Relaxed structures: Fm-3m Ir(111) on Cmcm ZrSi2(021)

9 cells of Ir(111) on 2 of ZrSi2(021), with [2-31] along [100]; the film is strained by +4.8% and +1.4% in the plane and −1.3% along its normal. The learned potential PET-MAD placed the film on the substrate, for up to three pairs of terminations. DFT then relaxed up to 6 Å on each side of the interface, with the rest of the substrate held and the rest of the film rigid, and the same atoms of each slab alone.

The interface (Ir54Si32Zr16), relaxed in r2SCAN+rVV10:
102
Lattice="-7.3641 0 0 1.841 -8.2624 0 0 0 38.4" pbc="T T F"
Si -3.679 -3.337 6.949
Si 0.003 -3.337 6.949
Si -3.679 -7.183 7.422
Si 0.003 -7.183 7.422
Zr -5.521 -1.564 8.024
Zr -1.839 -1.564 8.024
Zr -5.524 -5.125 8.183
Zr -1.842 -5.125 8.183
Si -5.52 -7.873 8.889
Si -1.838 -7.873 8.889
Si -3.681 -3.14 9.272
Si 0.001 -3.14 9.272
Si -3.683 -5.346 10.199
Si -0.001 -5.346 10.199
Si -5.523 -0.494 10.624
Si -1.841 -0.494 10.624
Zr -5.523 -3.209 11.286
Zr -1.841 -3.209 11.286
Zr -5.524 -6.826 11.551
Zr -1.842 -6.826 11.551
Si -3.682 -1.289 12.222
Si 0 -1.289 12.222
Si -3.682 -4.729 12.564
Si 0 -4.729 12.564
Si -3.682 -6.922 13.523
Si 0 -6.922 13.523
Si -5.523 -2.1 13.865
Si -1.841 -2.1 13.865
Zr -1.835 -4.848 14.539
Zr -5.521 -4.834 14.557
Zr -3.691 -0.167 14.822
Zr -0.006 -0.17 14.822
Si -3.661 -2.915 15.474
Si -0.003 -2.92 15.496
Si -3.672 -6.32 15.867
Si 0.003 -6.338 15.88
Si -1.842 -0.287 16.804
Si -5.549 -0.246 16.823
Si -1.841 -3.765 17.132
Si -5.509 -3.728 17.133
Zr -5.491 -6.451 17.894
Zr -1.849 -6.494 17.89
Zr -3.7 -1.823 18.106
Zr -0.043 -1.848 18.134
Si 0.097 -4.554 18.693
Si -3.625 -4.447 18.799
Si 0.021 -8.117 19.055
Si -5.545 -0.029 19.123
Ir -0.064 -6.269 20.459
Ir -5.317 -4.641 20.567
Ir -3.26 -2.865 20.642
Ir -5.892 -1.859 20.616
Ir -3.728 -0.053 20.564
Ir -4.878 -7.251 20.73
Ir -2.691 -5.577 20.651
Ir -0.572 -3.612 20.673
Ir -1.18 -1.117 20.783
Ir -1.511 -6.766 22.831
Ir 0.498 -4.939 22.849
Ir -4.815 -3.103 22.828
Ir -5.404 -0.346 22.846
Ir 1.103 -7.732 22.897
Ir -4.211 -5.848 22.862
Ir -2.131 -4.047 22.857
Ir -0.016 -2.206 22.906
Ir -2.789 -1.272 22.869
Ir -0.477 -7.988 25.029
Ir -3.111 -7.061 25
Ir -5.782 -6.149 25.018
Ir -1.053 -5.241 25.015
Ir -3.728 -4.326 25.024
Ir -6.359 -3.423 25.035
Ir -1.682 -2.49 25.011
Ir -4.334 -1.585 25.02
Ir -6.988 -0.642 25.026
Ir -4.693 -7.366 27.208
Ir 0.012 -6.448 27.208
Ir -2.647 -5.53 27.208
Ir -5.306 -4.612 27.208
Ir -0.602 -3.694 27.208
Ir -3.261 -2.776 27.208
Ir -5.92 -1.858 27.208
Ir -1.215 -0.94 27.208
Ir -3.875 -0.022 27.208
Ir 1.094 -7.665 29.384
Ir -1.565 -6.746 29.384
Ir -4.224 -5.828 29.384
Ir 0.481 -4.91 29.384
Ir -2.178 -3.992 29.384
Ir -4.838 -3.074 29.384
Ir -0.133 -2.156 29.384
Ir -2.792 -1.238 29.384
Ir -5.451 -0.32 29.384
Ir -0.483 -7.961 31.498
Ir -3.142 -7.043 31.498
Ir -5.802 -6.125 31.498
Ir -1.097 -5.207 31.498
Ir -3.756 -4.289 31.498
Ir -6.415 -3.371 31.498
Ir -1.711 -2.453 31.498
Ir -4.37 -1.535 31.498
Ir -7.029 -0.617 31.498

The strained slab of Fm-3m Ir(111) alone (Ir54), relaxed in r2SCAN+rVV10:
54
Lattice="-7.3641 0 0 1.841 -8.2624 0 0 0 24" pbc="T T F"
Ir -4.65 -7.433 6.634
Ir 0.055 -6.515 6.634
Ir -2.604 -5.597 6.634
Ir -5.263 -4.679 6.634
Ir -0.559 -3.761 6.634
Ir -3.218 -2.843 6.634
Ir -5.877 -1.925 6.634
Ir -1.172 -1.007 6.634
Ir -3.832 -0.089 6.634
Ir 1.141 -7.716 8.747
Ir -1.519 -6.798 8.747
Ir -4.178 -5.88 8.747
Ir 0.527 -4.962 8.747
Ir -2.132 -4.044 8.747
Ir -4.791 -3.126 8.747
Ir -0.087 -2.208 8.747
Ir -2.746 -1.29 8.747
Ir -5.405 -0.372 8.747
Ir -0.438 -8.022 10.912
Ir -3.097 -7.104 10.912
Ir -5.756 -6.186 10.912
Ir -1.052 -5.268 10.912
Ir -3.711 -4.35 10.912
Ir -6.37 -3.432 10.912
Ir -1.665 -2.514 10.912
Ir -4.324 -1.596 10.912
Ir -6.984 -0.678 10.912
Ir -4.684 -7.389 13.104
Ir 0.021 -6.471 13.104
Ir -2.638 -5.553 13.104
Ir -5.297 -4.635 13.104
Ir -0.592 -3.717 13.104
Ir -3.252 -2.799 13.104
Ir -5.911 -1.881 13.104
Ir -1.206 -0.963 13.104
Ir -3.865 -0.045 13.104
Ir 1.104 -7.687 15.28
Ir -1.555 -6.769 15.28
Ir -4.215 -5.851 15.28
Ir 0.49 -4.933 15.28
Ir -2.169 -4.015 15.28
Ir -4.828 -3.097 15.28
Ir -0.124 -2.179 15.28
Ir -2.783 -1.261 15.28
Ir -5.442 -0.343 15.28
Ir -0.474 -7.984 17.394
Ir -3.133 -7.066 17.394
Ir -5.792 -6.148 17.394
Ir -1.087 -5.23 17.394
Ir -3.747 -4.312 17.394
Ir -6.406 -3.394 17.394
Ir -1.701 -2.476 17.394
Ir -4.36 -1.558 17.394
Ir -7.02 -0.639 17.394
